Relaxed structures: Fm-3m CaTe(100) on F-43m LuNiSb(100)

2 cells of CaTe(100) on 2 of LuNiSb(100), with [010] along [001]; the film is strained by −2.5% and −2.5% in the plane and +1.0% along its normal. The learned potential PET-MAD placed the film on the substrate, for up to three pairs of terminations. DFT then relaxed up to 6 Å on each side of the interface, with the rest of the substrate held and the rest of the film rigid, and the same atoms of each slab alone.

The interface (12 Ca, 16 Lu, 16 Ni, 16 Sb and 12 Te atoms), relaxed in r2SCAN+rVV10:
72
Lattice="4.3831 4.3831 0 -4.3831 4.3831 0 0 0 56" pbc="T T F"
Ni 0 6.573 6.957
Sb -0.002 0.011 8.11
Sb -0.003 4.366 8.112
Lu -2.131 2.19 8.187
Lu 2.127 2.19 8.186
Ni -2.193 4.381 9.728
Ni 2.192 4.382 9.728
Sb -2.187 2.188 11.265
Sb 2.185 2.191 11.264
Lu -0.002 4.388 11.257
Lu 0.001 8.76 11.258
Ni 0 2.192 12.806
Ni 0 6.575 12.806
Sb 0 0 14.355
Lu -2.192 2.192 14.355
Lu 2.192 2.192 14.355
Sb 0 4.383 14.355
Ni -2.192 4.383 15.905
Ni 2.192 4.383 15.905
Lu 0 0 17.454
Sb -2.192 2.192 17.454
Sb 2.192 2.192 17.454
Lu 0 4.383 17.454
Ni 0 2.192 19.004
Ni 0 6.575 19.004
Sb 0 0 20.554
Lu -2.192 2.192 20.554
Lu 2.192 2.192 20.554
Sb 0 4.383 20.554
Ni -2.192 4.383 22.104
Ni 2.192 4.383 22.104
Lu 0 0 23.653
Sb -2.192 2.192 23.653
Sb 2.192 2.192 23.653
Lu 0 4.383 23.653
Ni 0 2.192 25.203
Ni 0 6.575 25.203
Lu -2.185 2.192 26.74
Lu 2.185 2.191 26.74
Sb 0 4.391 26.754
Sb 0 8.758 26.754
Ni -2.191 4.383 28.285
Ni 2.192 4.383 28.285
Sb -2.135 2.191 29.813
Sb 2.135 2.191 29.813
Lu 0 4.487 29.871
Lu 0 8.661 29.871
Ni 0 2.191 31.251
Te 0 0.124 32.953
Te 0 4.257 32.952
Ca -2.054 6.574 32.993
Ca 2.054 6.574 32.994
Ca -0.001 0.028 36.171
Ca -0.001 4.349 36.17
Te -2.163 6.572 36.174
Te 2.162 6.572 36.174
Te -0.001 4.38 39.367
Ca -2.193 6.571 39.367
Ca 2.191 6.571 39.367
Te -0.001 8.763 39.367
Ca -0.001 4.38 42.58
Te -2.193 6.571 42.58
Te 2.191 6.571 42.58
Ca -0.001 8.763 42.58
Ca -2.189 2.19 45.811
Te 0.001 4.381 45.753
Ca -2.189 6.573 45.811
Te 0.001 8.764 45.753
Ca -4.38 4.38 48.865
Ca 0.003 4.38 48.865
Te -2.188 2.189 49.048
Te -2.188 6.572 49.048

The strained slab of Fm-3m CaTe(100) alone (12 Ca and 12 Te atoms), relaxed in r2SCAN+rVV10:
24
Lattice="4.3831 4.3831 0 -4.3831 4.3831 0 0 0 30.24" pbc="T T F"
Te -0.005 4.375 7.048
Te -0.004 8.758 7.049
Ca -2.194 6.567 7.229
Ca 2.188 6.567 7.228
Ca 0.001 4.376 10.275
Te -2.191 6.567 10.339
Te 2.192 6.567 10.338
Ca 0.001 8.758 10.275
Te -0.001 4.376 13.511
Ca -2.192 6.568 13.511
Ca 2.191 6.568 13.511
Te -0.001 8.759 13.511
Ca -0.001 4.376 16.724
Te -2.192 6.568 16.724
Te 2.191 6.568 16.724
Ca -0.001 8.759 16.724
Te 0.001 4.377 19.897
Te 0.001 8.76 19.897
Ca -2.189 6.569 19.955
Ca 2.194 6.569 19.955
Ca 0.004 4.376 23.01
Ca 0.004 8.759 23.01
Te -2.188 6.568 23.192
Te 2.195 6.568 23.192
